Relaxed structures from a DFT study of these cases:
- an O vacancy with added NH near the interface of amorphous HfO2 on amorphous In2O3
- an O vacancy near the interface of amorphous HfO2 on amorphous In2O3

They can include metastable forms and reference structures, such as a clean host or a free molecule. Learned potentials proposed many of the starting structures, and made any amorphous part.

A periodic cell (HHf40In52NO157, charge +4), relaxed in r2SCAN:
251
Lattice="11 0 0 0 11 0 0 0 26.2338" pbc="T T T"
O 10.891 9.441 0.043
Hf 7.704 8.142 0.203
Hf 5.528 5.444 0.341
O 5.822 9.468 0.262
O 10.951 4.398 0.425
In 1.834 5.487 0.362
O 9.504 7.189 0.355
In 9.708 0.125 0.519
O 1.113 0.698 0.538
O 3.842 6.412 0.624
O 7.677 0.871 0.661
O 2.659 3.59 1.012
In 0.719 2.652 1.184
O 2.741 9.536 1.197
In 5.75 0.336 1.382
In 4.374 8.271 1.447
O 3.794 1.22 1.586
O 8.617 9.452 1.631
O 9.874 1.831 1.784
O 6.503 7.301 1.753
In 7.962 2.861 2.017
In 10.584 8.459 1.965
O 5.542 4.65 2.151
O 0.893 5.905 2.334
In 2.17 0.1 2.477
O 6.111 2.042 2.606
O 1.316 7.329 2.556
In 4.172 3.065 2.661
O 8.24 4.706 3.117
O 1.39 2.003 3.178
O 0.256 10.199 3.217
O 5.696 10.181 3.239
In 7.517 9.071 3.335
In 6.538 5.969 3.466
O 4.205 7.612 3.487
In 10.138 5.515 3.649
O 9.57 7.588 3.636
In 10.301 1.32 3.791
O 8.294 1.932 4.031
O 3.337 4.553 4.142
In 2.517 6.561 4.156
O 10.419 3.478 4.323
In 6.404 0.956 4.511
O 2.795 10.546 4.494
O 4.327 2.1 4.59
In 1.493 3.578 4.622
O 6.919 7.634 4.674
In 4.455 9.154 4.903
O 7.967 10.351 4.935
O 0.873 5.589 5.14
In 0.952 9.761 5.276
In 8.342 3.621 5.351
O 6.399 5.034 5.387
O 2.263 8.069 5.645
O 10.723 0.599 5.682
O 9.158 5.593 5.704
In 8.868 7.659 5.673
In 4.787 3.789 5.77
In 3.266 0.976 6.067
O 6.731 2.444 6.109
O 5.211 10.839 6.121
O 1.833 2.701 6.442
O 10.383 8.957 6.503
In 9.002 10.68 6.649
O 4.732 8.07 6.761
In 10.733 5.133 7.01
In 6.132 6.396 7.054
O 4.236 5.338 7.201
O 9.663 3.212 7.253
O 7.617 7.977 7.301
O 4.232 2.45 7.414
In 2.899 7.036 7.387
O 1.911 10.951 7.365
In 0.324 1.674 7.502
In 6.029 1.423 7.743
O 1.627 5.29 7.975
In 5.871 9.383 8.011
O 7.447 10.858 8.126
O 10.129 0.162 8.376
In 2.943 3.74 8.441
O 10.156 6.671 8.38
O 7.331 5.234 8.564
In 0.17 9.188 8.557
O 4.726 0.02 8.895
O 1.794 7.815 8.974
In 8.674 3.495 9.216
In 8.247 7.186 9.196
O 5.949 7.659 9.216
O 1.555 2.248 9.27
In 2.67 0.417 9.387
O 6.627 2.487 9.477
O 10.534 4.239 9.721
In 0.671 5.986 9.775
O 9.464 8.931 9.816
O 4.032 4.296 10.113
In 6.044 4.58 10.139
In 8.658 10.878 10.065
O 1.229 10.174 10.158
O 9.309 1.848 10.582
In 5.583 0.95 10.7
O 6.612 10.087 10.871
In 0.368 2.879 11.059
In 2.011 8.528 11.133
O 3.602 1.023 11.214
O 7.886 4.346 11.199
O 7.861 7.315 11.314
In 5.721 7.988 11.266
O 0.341 7.22 11.438
O 1.637 4.857 11.468
O 3.654 7.468 11.472
O 5.738 5.862 11.816
In 9.589 8.307 11.937
In 3.653 5.389 11.992
In 8.301 2.679 12.347
O 8.902 10.311 12.254
O 6.616 1.425 12.418
H 1.161 10.496 12.438
O 1.105 1.785 12.722
O 10.24 3.742 12.786
In 3.154 2.144 12.901
In 7.674 5.785 12.862
N 1.416 9.64 12.949
In 0.242 5.569 12.995
O 4.442 3.684 13.103
In 6.899 10.456 13.081
O 5.536 8.871 13.245
O 0.124 9.117 13.41
O 9.499 6.787 13.503
O 9.244 1.713 13.96
In 9.919 10.793 14.026
O 7.274 3.751 14.15
O 3.984 6.035 14.203
O 1.529 4.111 14.264
O 3.7 0.986 14.52
Hf 0.2 2.67 14.518
O 6.536 6.306 14.621
Hf 5.355 4.367 14.803
O 0.84 6.519 14.778
O 8.838 9.161 14.833
In 2.289 10.439 14.754
Hf 4.855 7.91 14.904
O 6.96 0.318 15.075
O 0.511 0.565 15.124
Hf 10.517 7.941 15.345
Hf 7.97 2.275 15.562
O 9.72 3.618 15.639
Hf 2.444 5.519 15.56
O 1.29 8.862 15.719
O 4.022 9.69 15.728
O 3.617 3.861 15.929
O 6.368 8.46 16.018
Hf 4.976 0.626 16.125
O 5.934 2.593 16.144
O 9.304 6.454 16.341
O 3.431 7.196 16.384
O 9.168 0.802 16.453
O 0.951 2.439 16.56
Hf 7.287 6.792 16.583
Hf 8.074 10.049 16.577
O 5.797 5.319 16.731
O 10.127 9.431 17.005
Hf 9.453 4.63 17.326
Hf 0.144 0.738 17.373
O 1.767 5.049 17.401
Hf 2.274 8.474 17.427
O 3.688 1.11 17.546
O 8.06 3.154 17.472
O 6.236 10.694 17.459
Hf 2.599 3.101 17.635
O 7.956 8.315 17.859
O 1.592 10.393 17.863
Hf 6.282 3.938 18.035
O 0.656 7.449 18.089
O 7.724 5.543 18.302
O 4.446 3.361 18.552
O 10.663 4.392 18.812
O 8.444 10.414 18.792
O 1.543 1.651 18.919
Hf 9.961 8.595 18.893
O 10.117 1.514 19
O 3.255 9.025 19.166
Hf 6.556 9.663 19.153
Hf 2.968 0.132 19.36
Hf 1.236 5.792 19.391
O 5.873 7.804 19.383
O 2.172 3.867 19.642
O 3.158 6.271 19.58
O 4.991 10.725 19.911
O 9.087 7.154 19.964
Hf 0.282 2.871 20.121
O 6.145 4.446 20.098
Hf 7.171 6.377 20.263
O 10.481 9.902 20.299
Hf 8.954 0.578 20.414
Hf 4.112 3.625 20.526
Hf 4.049 7.655 20.531
O 7.216 1.772 20.601
O 0.519 7.439 20.628
O 3.684 1.67 20.8
O 7.199 10.186 21.065
O 0.321 4.891 21.183
O 1.959 10.694 21.177
O 9.617 2.439 21.318
O 8.456 5.096 21.328
O 5.495 6.64 21.542
Hf 5.65 0.746 21.563
Hf 7.465 3.458 21.839
Hf 0.863 9.081 21.776
Hf 9.924 6.5 21.869
O 1.129 2.433 21.976
O 3.233 4.686 21.997
O 7.823 7.536 22.043
O 2.797 8.033 22.067
O 5.394 2.816 22.176
O 9.306 0.095 22.374
O 10.03 8.482 22.682
O 4.271 10.856 22.719
Hf 2.493 1.002 22.803
Hf 8.072 9.515 22.89
Hf 1.343 4.391 22.986
O 6.477 4.743 23.237
O 0.675 6.41 23.224
Hf 10.259 1.728 23.25
Hf 6.486 6.764 23.417
O 6.79 0.301 23.5
O 8.262 2.801 23.524
Hf 4.467 4.332 23.62
O 0.81 0.503 23.735
O 6.199 8.795 23.68
O 3.019 2.754 23.821
O 1.175 8.947 23.878
O 10.815 3.587 24.005
O 9.234 6.234 23.965
O 4.565 6.373 24.012
Hf 2.636 7.265 24.017
O 2.503 5.16 24.518
Hf 5.031 10.257 24.535
Hf 10.48 7.809 24.745
O 8.62 9.018 24.831
O 3.124 0.34 24.859
O 9.358 1.115 24.984
O 3.553 8.835 24.955
Hf 7.406 1.749 25.056
In 9.389 4.597 25.267
O 5.46 1.104 25.539
O 6.853 6.549 25.486
O 4.94 3.851 25.554
Hf 1.821 9.985 25.607
O 1.292 7.293 25.694
In 3.556 2.155 25.86
O 7.798 3.579 26.193

A periodic cell (HHf40In52NO157, charge +4), relaxed in r2SCAN:
251
Lattice="11 0 0 0 11 0 0 0 26.2338" pbc="T T T"
O 9.559 7.136 0.232
Hf 7.746 8.143 0.222
O 5.867 9.456 0.244
O 0.045 4.598 0.414
Hf 5.65 5.481 0.354
O 3.952 6.451 0.487
O 1.094 0.839 0.562
In 1.859 5.714 0.567
In 9.868 0.239 0.655
O 7.763 0.891 0.76
O 2.763 3.698 0.983
O 2.816 9.699 1.09
In 5.76 0.336 1.393
In 0.806 2.924 1.407
In 4.309 8.291 1.39
O 3.82 1.279 1.578
O 6.581 7.142 1.629
O 8.7 9.338 1.66
O 9.949 2.007 1.886
In 10.767 8.321 1.884
In 7.962 2.847 2.062
O 5.605 4.594 2.118
O 1.572 7.264 2.06
In 2.162 0.158 2.447
O 6.127 2.01 2.652
In 4.216 3.057 2.709
O 1.038 4.769 2.912
O 0.226 10.194 3.037
O 8.254 4.665 3.144
O 5.657 10.145 3.219
O 1.417 1.962 3.282
In 7.526 9.161 3.333
O 4.3 7.466 3.362
In 6.474 5.94 3.47
In 10.175 5.348 3.62
O 10.064 7.473 3.746
In 2.39 6.418 3.776
In 10.345 1.428 3.907
O 8.296 1.921 4.08
O 3.53 4.492 4.185
O 7.175 7.564 4.505
O 2.704 10.531 4.493
In 6.364 0.921 4.556
O 4.368 1.957 4.653
In 1.606 3.599 4.663
O 10.46 3.417 4.793
In 4.249 9.015 4.812
In 0.798 9.541 4.989
O 7.877 10.375 4.983
O 2.247 8.019 5.261
In 8.283 3.591 5.401
O 6.396 4.987 5.419
O 1.303 5.573 5.582
O 10.767 0.445 5.68
O 9.225 5.486 5.669
In 8.954 7.512 5.665
In 4.807 3.664 5.823
In 3.229 0.827 6.128
O 6.732 2.362 6.206
O 5.138 10.654 6.175
O 1.892 2.544 6.448
O 10.38 8.875 6.471
O 4.602 7.856 6.591
In 9.03 10.563 6.636
In 10.762 4.909 6.969
In 2.616 6.708 6.988
In 5.99 6.286 7.12
O 7.54 7.856 7.194
O 4.156 5.14 7.266
In 0.373 1.582 7.503
O 4.247 2.278 7.483
O 9.696 3.073 7.46
O 1.924 10.838 7.628
In 6.04 1.307 7.842
In 5.753 9.268 7.789
O 1.531 4.986 8.165
O 7.466 10.723 8.16
O 10.054 6.46 8.257
O 10.208 0.067 8.356
In 2.97 3.581 8.489
In 0.358 9.209 8.526
O 7.231 5.103 8.615
O 1.73 7.682 8.634
O 4.769 10.859 9.015
In 8.223 7.101 9.066
O 5.85 7.593 9.068
In 8.68 3.514 9.287
O 1.553 2.118 9.364
In 2.664 0.245 9.59
O 6.652 2.302 9.597
In 0.637 6.073 9.684
O 9.498 8.829 9.661
In 8.786 10.864 9.904
O 10.344 4.442 10.077
O 3.977 4.062 10.242
In 5.966 4.376 10.164
O 1.215 10.004 10.531
O 9.398 1.822 10.58
In 5.636 0.689 10.808
In 0.396 2.942 10.993
In 5.557 7.882 11.082
O 7.77 7.216 11.182
O 7.74 4.227 11.302
O 6.432 9.774 11.262
O 3.651 0.764 11.392
O 0.304 7.13 11.441
O 1.601 4.785 11.531
O 3.521 7.511 11.629
O 5.606 5.836 11.745
In 9.491 8.231 11.742
In 1.785 8.567 11.912
In 3.561 5.335 11.996
O 8.993 10.351 11.975
In 8.315 2.557 12.336
O 6.697 1.252 12.474
O 1.041 1.674 12.6
In 7.505 5.743 12.809
In 3.142 2.001 12.937
O 10.198 3.619 12.86
In 0.099 5.48 12.911
In 10.688 0.024 12.982
O 4.359 3.604 13.168
In 7.193 10.329 13.22
O 10.859 8.966 13.261
H 4.584 9.95 13.308
O 9.318 6.687 13.39
O 5.22 9.316 13.669
O 9.256 1.522 13.943
O 7.212 3.776 14.22
O 3.801 5.962 14.209
N 2.453 8.63 14.173
O 1.449 3.982 14.268
Hf 0.091 2.57 14.533
O 3.812 0.882 14.568
O 6.335 6.395 14.553
O 0.643 6.515 14.735
O 8.342 9.065 14.683
O 0.542 0.472 14.842
Hf 5.244 4.367 14.826
Hf 4.533 7.849 14.992
Hf 10.149 7.943 14.963
O 1.599 8.725 15.036
O 6.984 0.409 15.125
Hf 7.976 2.305 15.517
Hf 2.223 5.433 15.511
O 9.758 3.572 15.688
In 2.284 0.175 15.84
O 3.532 3.865 15.979
Hf 5.123 0.653 16.155
O 5.895 2.583 16.193
O 9.141 6.456 16.178
O 5.896 8.336 16.288
O 3.723 9.679 16.27
O 3.204 7.083 16.387
O 9.219 0.894 16.527
Hf 7.128 6.854 16.523
Hf 8.174 10.134 16.456
O 1.02 2.161 16.56
O 10.113 9.26 16.633
O 5.707 5.315 16.71
Hf 9.4 4.731 17.29
O 1.536 4.944 17.326
O 8.027 3.236 17.418
O 3.573 1.131 17.461
O 6.38 10.789 17.458
Hf 10.943 0.792 17.619
Hf 2.465 8.47 17.615
Hf 2.57 3.144 17.685
O 7.934 8.423 17.723
O 1.429 10.339 17.706
Hf 6.254 3.967 18.023
O 0.674 7.533 18.022
O 7.656 5.63 18.243
O 4.431 3.302 18.563
Hf 9.983 8.624 18.749
O 8.65 10.445 18.721
O 10.556 4.511 18.84
O 1.506 1.683 19.021
O 10.034 1.742 19.083
Hf 6.674 9.719 19.108
O 3.048 6.627 19.218
Hf 1.172 5.866 19.332
O 3.244 9.206 19.301
O 5.884 7.922 19.38
Hf 3.015 0.259 19.492
O 2.2 4 19.612
O 9.066 7.281 19.865
O 5.088 10.845 19.858
O 6.126 4.488 20.05
O 10.621 9.963 20.13
Hf 0.27 3.011 20.222
Hf 7.177 6.429 20.228
Hf 8.985 0.633 20.471
Hf 4.064 7.676 20.509
O 7.28 1.833 20.605
Hf 4.172 3.65 20.555
O 0.509 7.453 20.575
O 3.687 1.712 20.83
O 7.316 10.263 20.998
O 0.338 4.945 21.179
O 8.478 5.147 21.233
O 1.97 10.787 21.222
O 9.64 2.506 21.403
O 5.491 6.651 21.46
Hf 5.724 0.789 21.589
Hf 0.887 9.117 21.705
Hf 9.927 6.556 21.839
Hf 7.517 3.513 21.863
O 3.265 4.779 21.922
O 1.161 2.51 22.006
O 7.827 7.587 21.979
O 2.799 8.073 21.992
O 5.436 2.852 22.137
O 9.411 0.123 22.372
O 10.049 8.545 22.59
O 4.3 10.931 22.709
Hf 2.528 1.09 22.859
Hf 8.101 9.568 22.889
Hf 1.367 4.472 23.034
O 6.492 4.822 23.15
O 0.701 6.496 23.169
Hf 10.276 1.806 23.348
Hf 6.515 6.835 23.391
O 6.835 0.343 23.452
O 8.251 2.806 23.541
Hf 4.478 4.446 23.62
O 6.193 8.868 23.578
O 3.051 2.865 23.795
O 1.191 9.069 23.792
O 0.864 0.633 23.857
O 9.266 6.291 23.865
O 4.59 6.486 23.913
O 10.805 3.691 24.012
Hf 2.654 7.346 23.998
O 2.559 5.259 24.485
Hf 5.066 10.309 24.533
Hf 10.517 7.892 24.673
O 8.613 9.005 24.777
O 3.195 0.465 24.857
O 3.556 8.945 24.892
O 9.383 1.121 25.037
Hf 7.473 1.819 25.145
In 9.449 4.812 25.366
O 6.931 6.565 25.392
O 5.057 3.897 25.483
O 5.546 1.125 25.567
O 1.316 7.375 25.585
Hf 1.805 10.136 25.552
In 3.613 2.27 25.879
O 7.881 3.631 26.211
O 10.904 9.497 26.224

A periodic cell (HHf40In52NO157, charge +3, net moment 1 μB), relaxed in r2SCAN:
251
Lattice="11 0 0 0 11 0 0 0 26.2338" pbc="T T T"
Hf 7.72 8.141 0.206
Hf 5.604 5.468 0.305
O 9.526 7.178 0.277
O 5.823 9.481 0.267
O 10.96 4.591 0.39
In 1.803 5.682 0.511
O 3.899 6.42 0.507
O 1.036 0.858 0.572
In 9.816 0.249 0.656
O 7.706 0.909 0.759
O 2.695 3.686 0.995
O 2.755 9.69 1.112
In 4.268 8.29 1.314
In 5.704 0.359 1.393
In 0.727 2.925 1.39
O 3.764 1.29 1.595
O 6.507 7.176 1.603
O 8.656 9.389 1.642
O 9.873 2.025 1.914
In 10.732 8.342 1.854
In 7.888 2.886 2.025
O 1.503 7.228 2.028
O 5.588 4.607 2.093
In 2.098 0.179 2.436
O 6.08 2.029 2.659
In 4.185 3.091 2.677
O 0.933 4.747 2.889
O 0.191 10.189 3.033
O 8.171 4.707 3.174
O 1.325 1.973 3.298
O 4.292 7.478 3.337
In 7.485 9.252 3.3
O 5.609 10.211 3.26
In 6.296 6.059 3.439
In 10.106 5.409 3.575
In 2.364 6.448 3.716
O 9.992 7.514 3.71
In 10.267 1.509 3.947
O 8.229 2.003 4.1
O 3.491 4.546 4.14
O 7.084 7.66 4.469
O 2.681 10.588 4.49
In 6.325 0.982 4.59
In 1.575 3.63 4.61
O 4.334 2.035 4.656
In 4.238 9.07 4.774
O 10.398 3.497 4.907
In 0.772 9.598 4.978
O 7.868 10.435 4.98
O 2.238 8.071 5.186
In 8.123 3.757 5.284
O 6.302 5.098 5.396
O 1.28 5.633 5.507
In 8.869 7.619 5.584
O 10.736 0.508 5.692
O 9.16 5.595 5.678
In 4.747 3.731 5.831
In 3.213 0.9 6.112
O 6.683 2.471 6.236
O 5.115 10.73 6.172
O 1.887 2.636 6.417
O 10.336 8.92 6.455
O 4.579 7.936 6.594
In 8.998 10.63 6.653
In 10.749 4.883 6.819
In 2.606 6.752 6.881
O 4.112 5.217 7.243
In 5.958 6.372 7.152
O 7.52 7.962 7.172
In 0.377 1.701 7.51
O 4.209 2.343 7.519
O 1.93 10.958 7.595
O 9.82 3.19 7.695
In 5.717 9.409 7.776
In 6.054 1.476 7.955
O 1.469 5.035 8.097
O 7.474 10.856 8.211
O 10.207 0.184 8.332
O 1.575 7.728 8.4
In 2.948 3.684 8.52
O 9.758 6.043 8.512
In 0.422 9.411 8.453
O 7.125 5.248 8.655
In 8.117 7.315 9.103
O 5.879 7.814 9.111
O 4.788 10.941 9.099
O 1.538 2.201 9.387
In 9.015 4.093 9.424
In 0.604 6.232 9.526
In 2.722 0.395 9.572
O 9.583 8.881 9.605
O 6.463 2.357 9.774
In 8.878 0.064 9.917
O 3.946 4.268 10.222
In 5.99 4.394 10.209
O 1.333 10.027 10.309
O 9.41 2.034 10.591
O 10.755 4.588 10.573
In 5.534 0.81 10.968
In 5.399 7.94 11.118
In 0.408 2.689 11.161
O 3.365 7.261 11.194
O 7.779 7.452 11.215
O 7.885 4.411 11.288
O 3.54 1.092 11.422
O 0.424 7.114 11.375
O 5.678 5.924 11.74
In 9.623 8.307 11.723
In 1.878 8.607 11.712
O 6.024 9.831 11.688
O 9.002 10.368 11.898
In 3.664 5.355 12.078
O 1.847 4.241 12.189
O 6.844 1.302 12.443
In 8.334 2.713 12.43
H 3.663 10.395 12.569
In 0.026 5.461 12.733
O 0.913 1.435 12.818
In 7.552 5.957 12.776
O 10.246 3.587 13.017
In 3.022 2.265 13.096
O 4.579 3.62 13.136
N 3.218 9.611 13.056
O 0.169 8.97 13.2
O 9.416 6.81 13.34
In 7.264 10.427 13.258
O 4.278 8.748 13.448
In 10.378 10.87 13.44
O 9.206 1.517 14.022
O 7.272 3.654 14.248
O 3.871 5.961 14.238
O 1.72 3.705 14.301
O 6.421 6.259 14.548
O 8.808 9.447 14.518
Hf 0.089 2.513 14.638
O 0.712 6.271 14.603
O 3.663 1.022 14.67
In 2.272 10.409 14.848
Hf 5.361 4.291 14.852
Hf 10.477 7.943 15.038
O 6.868 0.351 15.146
Hf 4.657 7.773 15.108
O 0.468 0.435 15.2
Hf 2.33 5.431 15.548
Hf 7.934 2.201 15.63
O 1.296 8.676 15.577
O 9.702 3.519 15.719
O 6.429 8.499 15.734
O 3.583 3.849 15.984
O 3.865 9.61 16.081
Hf 4.929 0.603 16.223
O 5.89 2.582 16.247
O 9.22 6.409 16.171
Hf 7.277 6.805 16.512
O 3.341 7.04 16.483
Hf 8.082 10.018 16.465
O 9.133 0.781 16.584
O 0.934 2.399 16.595
O 5.761 5.375 16.722
O 9.991 9.138 16.768
Hf 9.416 4.654 17.325
Hf 0.086 0.778 17.437
O 1.648 4.989 17.375
Hf 2.235 8.501 17.408
O 8.026 3.181 17.508
O 6.264 10.674 17.475
O 3.65 1.114 17.645
Hf 2.574 3.082 17.698
O 7.821 8.314 17.785
O 1.453 10.357 17.836
Hf 6.253 3.979 18.037
O 0.655 7.437 18.102
O 7.709 5.586 18.259
O 4.417 3.405 18.559
O 10.597 4.415 18.838
Hf 9.937 8.584 18.811
O 8.528 10.329 18.771
O 1.488 1.631 18.963
O 10.062 1.569 19.041
Hf 6.588 9.645 19.136
O 3.148 9.024 19.181
O 5.829 7.816 19.349
Hf 2.928 0.119 19.407
Hf 1.207 5.793 19.392
O 2.14 3.859 19.646
O 3.14 6.252 19.553
O 9.059 7.199 19.906
O 4.966 10.662 19.925
O 6.138 4.462 20.082
Hf 0.237 2.9 20.171
Hf 7.15 6.393 20.242
O 10.526 9.885 20.222
Hf 8.945 0.57 20.424
Hf 4.108 3.639 20.54
Hf 4.026 7.648 20.501
O 7.21 1.776 20.586
O 0.505 7.396 20.622
O 3.684 1.668 20.768
O 7.223 10.222 21.035
O 0.302 4.882 21.196
O 1.932 10.732 21.218
O 8.444 5.109 21.279
O 9.581 2.454 21.36
Hf 5.636 0.751 21.543
O 5.478 6.646 21.5
Hf 0.854 9.071 21.72
Hf 7.466 3.465 21.837
Hf 9.912 6.504 21.845
O 1.099 2.436 22.004
O 3.207 4.701 21.978
O 7.8 7.566 21.99
O 2.788 8.047 22.03
O 5.381 2.828 22.145
O 9.343 0.093 22.367
O 10.018 8.5 22.623
O 4.257 10.91 22.73
Hf 2.475 1.042 22.838
Hf 8.058 9.538 22.881
Hf 1.333 4.42 23.03
O 6.463 4.775 23.18
O 0.666 6.445 23.196
Hf 10.234 1.751 23.306
Hf 6.481 6.798 23.382
O 6.788 0.319 23.494
O 8.223 2.786 23.535
Hf 4.45 4.385 23.615
O 6.164 8.83 23.628
O 2.992 2.813 23.812
O 1.165 9.028 23.802
O 0.82 0.576 23.853
O 9.23 6.264 23.891
O 10.769 3.624 24.005
O 4.564 6.422 23.963
Hf 2.629 7.304 23.997
O 2.502 5.219 24.514
Hf 5.03 10.297 24.535
Hf 10.476 7.862 24.677
O 8.587 8.998 24.783
O 3.144 0.423 24.869
O 3.529 8.898 24.932
O 9.343 1.1 25.031
Hf 7.421 1.764 25.103
In 9.388 4.708 25.288
O 6.912 6.552 25.399
O 4.983 3.862 25.505
Hf 1.765 10.094 25.539
O 5.482 1.118 25.577
O 1.28 7.379 25.593
In 3.53 2.243 25.874
O 7.807 3.619 26.192
O 10.868 9.511 26.224

A periodic cell (HHf40In52NO157, charge +4, net moment 2 μB), relaxed in r2SCAN:
251
Lattice="11 0 0 0 11 0 0 0 26.2338" pbc="T T T"
Hf 7.734 8.103 0.218
Hf 5.75 5.371 0.325
O 9.556 7.149 0.261
O 5.812 9.406 0.311
O 10.983 4.578 0.411
In 1.864 5.633 0.47
O 4.008 6.309 0.471
O 1.028 0.841 0.565
In 9.804 0.224 0.653
O 7.705 0.904 0.753
O 2.715 3.647 0.985
O 2.73 9.695 1.083
In 4.146 8.214 1.217
In 5.714 0.295 1.415
In 0.742 2.894 1.376
O 3.784 1.256 1.595
O 6.676 7.009 1.586
O 8.675 9.378 1.631
In 10.801 8.3 1.824
O 9.884 1.999 1.916
In 7.894 2.848 2.039
O 1.627 7.219 1.975
O 5.643 4.523 2.12
In 2.112 0.161 2.429
O 6.108 1.958 2.676
In 4.218 3.042 2.681
O 0.986 4.743 2.888
O 0.234 10.143 3.03
O 8.209 4.654 3.184
O 1.347 1.95 3.288
O 4.346 7.438 3.265
In 7.534 9.23 3.305
O 5.653 10.186 3.319
In 6.336 6.019 3.436
In 10.135 5.367 3.543
In 2.412 6.399 3.69
O 10.062 7.475 3.678
In 10.297 1.479 3.945
O 8.263 1.963 4.122
O 3.534 4.509 4.135
O 7.133 7.627 4.458
O 2.741 10.548 4.476
In 6.372 0.95 4.609
In 1.616 3.602 4.599
O 4.372 2.006 4.661
In 4.287 9.015 4.716
O 10.445 3.466 4.896
In 0.829 9.56 4.967
O 7.916 10.388 5
O 2.296 8.027 5.16
In 8.165 3.728 5.287
O 6.343 5.072 5.389
O 1.334 5.604 5.505
In 8.929 7.587 5.555
O 10.779 0.468 5.682
O 9.204 5.566 5.651
In 4.791 3.7 5.827
In 3.254 0.868 6.085
O 6.713 2.467 6.247
O 5.196 10.776 6.249
O 1.926 2.594 6.402
O 10.404 8.87 6.452
O 4.644 7.927 6.551
In 9.056 10.577 6.657
In 10.792 4.85 6.788
In 2.646 6.724 6.867
In 6.009 6.343 7.121
O 4.154 5.199 7.22
O 7.583 7.944 7.152
In 0.409 1.668 7.479
O 4.231 2.286 7.534
O 1.968 10.881 7.544
O 9.852 3.15 7.663
In 5.795 9.367 7.738
In 6.085 1.418 7.932
O 1.499 4.987 8.085
O 7.527 10.813 8.234
O 10.28 0.131 8.326
O 9.814 6.028 8.447
O 1.658 7.681 8.443
In 0.479 9.351 8.443
In 2.994 3.663 8.497
O 7.182 5.212 8.625
In 8.192 7.274 9.063
O 5.93 7.775 9.073
O 4.816 10.877 9.171
O 1.617 2.144 9.368
In 9.036 4.059 9.376
In 2.774 0.354 9.464
In 0.625 6.166 9.517
O 9.657 8.838 9.617
O 6.462 2.287 9.772
In 8.954 0.028 9.911
O 4.022 4.293 10.153
In 6.045 4.354 10.183
O 1.423 10.028 10.324
O 10.707 4.569 10.544
O 9.485 1.979 10.584
In 5.615 0.722 10.975
In 0.49 2.731 11.129
In 5.558 7.883 11.085
O 7.82 7.382 11.178
O 7.907 4.359 11.25
O 0.474 7.058 11.367
O 3.484 7.385 11.378
O 3.55 1.055 11.542
O 5.716 5.875 11.743
In 9.649 8.242 11.729
In 1.857 8.573 11.706
O 6.048 9.765 11.801
O 9.047 10.321 11.902
O 1.916 4.218 12.022
In 3.672 5.35 12.006
H 3.353 0.274 12.095
O 6.87 1.283 12.449
In 8.387 2.677 12.382
O 0.946 1.476 12.824
In 0.154 5.393 12.756
In 7.614 5.869 12.79
O 10.245 3.578 13.014
O 4.557 3.657 13.158
O 0.215 8.978 13.162
N 3.193 9.651 13.205
In 2.873 2.502 13.28
O 9.469 6.779 13.33
In 7.364 10.437 13.293
In 10.486 10.921 13.341
O 4.196 8.996 13.52
O 9.175 1.485 14.004
O 7.274 3.724 14.196
O 3.868 6.055 14.257
O 1.56 3.759 14.519
O 6.462 6.314 14.53
O 0.756 6.347 14.576
O 8.836 9.394 14.58
O 3.599 1.033 14.677
Hf 0.029 2.538 14.704
Hf 5.371 4.374 14.834
Hf 10.517 7.965 15.029
O 6.876 0.366 15.145
O 0.359 0.456 15.197
Hf 4.632 7.798 15.226
In 2.209 10.587 15.302
Hf 7.916 2.26 15.598
Hf 2.316 5.415 15.55
O 1.351 8.674 15.576
O 9.646 3.577 15.71
O 6.391 8.521 15.783
O 3.621 3.884 15.982
O 3.944 9.628 16.088
Hf 4.983 0.663 16.215
O 5.892 2.625 16.199
O 9.286 6.478 16.188
Hf 7.319 6.848 16.482
Hf 8.112 10.08 16.485
O 9.086 0.868 16.605
O 3.371 7.048 16.577
O 0.84 2.326 16.697
O 5.762 5.46 16.701
O 10.095 9.355 16.849
Hf 9.407 4.687 17.345
O 1.619 4.979 17.368
Hf 10.995 0.696 17.503
O 7.988 3.234 17.494
Hf 2.199 8.438 17.47
O 6.278 10.728 17.484
O 3.671 1.155 17.621
O 1.623 10.425 17.622
Hf 2.543 3.068 17.684
O 7.888 8.361 17.748
Hf 6.223 4.043 18.016
O 0.599 7.421 18.089
O 7.709 5.638 18.237
O 4.399 3.435 18.542
Hf 9.916 8.597 18.811
O 8.518 10.365 18.803
O 10.573 4.414 18.854
O 1.47 1.575 19.014
O 10.028 1.594 19.066
Hf 6.586 9.669 19.139
O 3.07 9.048 19.212
O 5.832 7.837 19.305
Hf 2.941 0.139 19.406
Hf 1.188 5.773 19.403
O 3.106 6.298 19.505
O 2.129 3.843 19.626
O 9.029 7.229 19.922
O 4.965 10.653 19.927
O 6.134 4.478 20.059
O 10.615 9.913 20.131
Hf 0.231 2.888 20.182
Hf 7.145 6.408 20.243
Hf 8.909 0.609 20.45
Hf 4.117 3.632 20.531
Hf 4.022 7.661 20.478
O 7.202 1.792 20.6
O 0.492 7.384 20.605
O 3.703 1.665 20.758
O 7.213 10.231 21.048
O 0.303 4.869 21.197
O 1.955 10.737 21.229
O 8.443 5.115 21.26
O 9.571 2.47 21.386
O 5.469 6.671 21.461
Hf 5.636 0.752 21.56
Hf 0.87 9.069 21.693
Hf 9.91 6.503 21.844
Hf 7.466 3.483 21.853
O 1.093 2.427 22.011
O 3.203 4.694 21.953
O 7.793 7.565 22.008
O 2.784 8.059 22.001
O 5.382 2.835 22.144
O 9.363 0.084 22.358
O 10.027 8.502 22.593
O 4.262 10.907 22.741
Hf 2.471 1.038 22.844
Hf 8.07 9.534 22.892
Hf 1.336 4.408 23.027
O 6.45 4.801 23.152
O 0.699 6.447 23.166
Hf 10.229 1.759 23.323
Hf 6.435 6.824 23.37
O 6.795 0.341 23.502
O 8.216 2.811 23.557
Hf 4.444 4.388 23.61
O 6.163 8.853 23.623
O 2.995 2.812 23.801
O 1.169 9.032 23.785
O 0.817 0.581 23.872
O 9.283 6.249 23.886
O 4.522 6.441 23.883
O 10.779 3.623 24.022
Hf 2.614 7.302 23.969
O 2.511 5.207 24.509
Hf 5.023 10.285 24.545
Hf 10.488 7.854 24.665
O 8.6 8.978 24.777
O 3.148 0.423 24.862
O 3.524 8.883 24.947
O 9.329 1.106 25.037
Hf 7.404 1.767 25.107
In 9.407 4.723 25.317
O 6.915 6.555 25.351
O 5.032 3.818 25.469
Hf 1.744 10.115 25.517
O 5.487 1.072 25.601
O 1.288 7.349 25.583
In 3.563 2.229 25.869
O 7.772 3.674 26.22
O 10.869 9.494 26.215
